Relaxed point defects in Sc3TiN4 (Cmmm)

Each is one defect in a periodic cell, named by the atoms that it adds and removes. Nearby atoms may have rearranged, and its site needn't be the most stable one. Unless it was free, the lattice is the bulk crystal's, which may come from another functional.

One Ti vacancy (N36Sc27Ti8), relaxed in r2SCAN:
71
Lattice="0 8.8272 -3.1231 0 0 -9.3692 -9.3932 4.4136 0" pbc="T T T"
Sc -7.789 11.075 -10.97
Sc -4.735 6.58 -10.892
Sc -1.566 6.62 -10.931
N -7.924 8.828 -10.933
N -4.6 8.827 -10.929
N -1.632 8.828 -10.936
N -3.142 2.172 -9.37
Sc -9.337 4.415 -9.369
Sc -3.187 4.412 -9.369
Ti 0.001 4.439 -9.383
N -0.01 6.542 -9.365
N -9.383 6.655 -9.368
N -3.148 6.654 -9.37
N -6.264 6.792 -9.369
Sc -0.02 8.826 -9.357
Sc -6.267 8.857 -9.369
Ti -3.16 8.853 -9.383
N -6.264 11.128 -9.38
Sc -4.735 2.248 -7.847
Sc -1.563 2.21 -7.814
N -1.507 4.412 -7.816
Sc -7.793 6.593 -7.842
Sc -4.738 6.59 -7.843
Sc -1.585 6.612 -7.808
N -7.903 8.844 -7.793
N -4.625 8.844 -7.797
N -1.649 8.824 -7.81
Sc -7.831 11.058 -7.805
N -7.849 4.417 -7.658
N -4.677 4.416 -7.66
Ti -6.265 4.416 -6.344
N -0.005 6.548 -6.251
N -6.263 6.56 -6.256
Sc -0.013 8.826 -6.26
N -3.128 2.129 -6.243
N -0.006 2.28 -6.243
Sc -3.118 4.415 -6.233
N -3.126 6.693 -6.241
Ti -9.363 8.827 -6.247
Sc -6.262 8.827 -6.246
Ti -3.161 8.828 -6.246
N -6.262 11.094 -6.237
Sc -4.7 2.233 -4.681
Sc -1.566 2.207 -4.685
N -7.79 4.413 -4.685
N -4.734 4.414 -4.684
N -1.482 4.416 -4.683
Sc -7.825 6.595 -4.689
Sc -4.693 6.597 -4.687
Sc -1.546 6.629 -4.684
N -7.899 8.81 -4.695
N -4.621 8.81 -4.699
N -1.624 8.829 -4.677
Sc -7.786 11.065 -4.649
N -3.125 2.133 -3.126
N -0.003 2.284 -3.127
Sc -3.111 4.415 -3.135
N -6.261 6.526 -3.112
N -3.121 6.699 -3.127
Ti -9.364 8.802 -3.11
Sc -6.257 8.797 -3.123
Ti -3.132 8.802 -3.109
N -6.26 10.863 -3.123
N -9.376 11 -3.122
Ti -6.259 4.411 -3.026
N -7.848 4.411 -1.709
N -4.676 4.41 -1.711
Sc -1.568 2.204 -1.555
N -1.499 4.413 -1.556
Sc -4.731 2.234 -1.527
Sc -7.789 6.579 -1.522

One N vacancy (N35Sc27Ti9), relaxed in r2SCAN:
71
Lattice="0 8.8272 -3.1231 0 0 -9.3692 -9.3932 4.4136 0" pbc="T T T"
Sc -1.563 6.626 -10.931
N -7.886 8.844 -10.93
N -4.644 8.832 -10.93
N -1.625 8.828 -10.93
Sc -7.839 10.985 -10.931
Ti -6.17 4.417 -9.495
N -3.131 2.156 -9.369
Sc -3.114 4.412 -9.365
Ti -0.012 4.414 -9.371
N -6.266 6.545 -9.369
N -9.392 6.658 -9.366
N -3.132 6.676 -9.369
Sc -6.248 8.827 -9.369
Ti -3.142 8.829 -9.374
N -9.392 10.996 -9.372
N -6.266 11.109 -9.369
Sc -0.079 8.825 -9.304
Sc -4.708 2.224 -7.809
Sc -1.564 2.2 -7.808
N -4.776 4.413 -7.808
N -1.499 4.412 -7.809
Sc -4.706 6.607 -7.807
Sc -1.571 6.613 -7.802
Sc -7.839 6.669 -7.808
N -7.887 8.81 -7.808
N -4.645 8.822 -7.807
N -1.622 8.825 -7.811
Sc -7.828 11.033 -7.812
Sc -4.685 11.014 -7.799
Sc -3.112 4.412 -6.251
Ti -3.127 8.824 -6.25
N -3.133 2.148 -6.246
Ti -0.002 4.421 -6.237
N -6.268 6.542 -6.247
N 0 6.564 -6.246
N -9.391 6.659 -6.25
N -3.13 6.672 -6.246
Sc -6.255 8.832 -6.243
N -6.262 11.084 -6.246
Ti -6.167 4.411 -6.119
Sc -1.568 2.216 -4.678
N -7.765 4.414 -4.696
N -4.76 4.412 -4.701
N -1.499 4.414 -4.684
Sc -7.828 6.616 -4.689
Sc -4.685 6.64 -4.677
Sc -1.57 6.613 -4.69
N -7.893 8.827 -4.686
N -4.645 8.827 -4.684
N -1.619 8.828 -4.683
Sc -7.829 11.038 -4.68
Sc -4.687 11.015 -4.693
Sc -0.082 8.83 -3.189
N -3.13 2.155 -3.123
N 0 2.263 -3.123
Sc -9.383 4.414 -3.123
Ti -6.278 4.413 -3.123
Sc -3.127 4.416 -3.121
Ti -0.01 4.405 -3.129
N -6.262 6.57 -3.123
N -3.131 6.674 -3.123
Sc -6.259 8.823 -3.126
Ti -3.143 8.83 -3.114
N -9.391 10.996 -3.119
N -6.267 11.111 -3.122
Sc -1.571 2.215 -1.567
N -1.498 4.415 -1.56
Sc -7.829 6.622 -1.557
Sc -4.688 6.637 -1.57
N -7.765 4.413 -1.549
N -4.758 4.416 -1.545
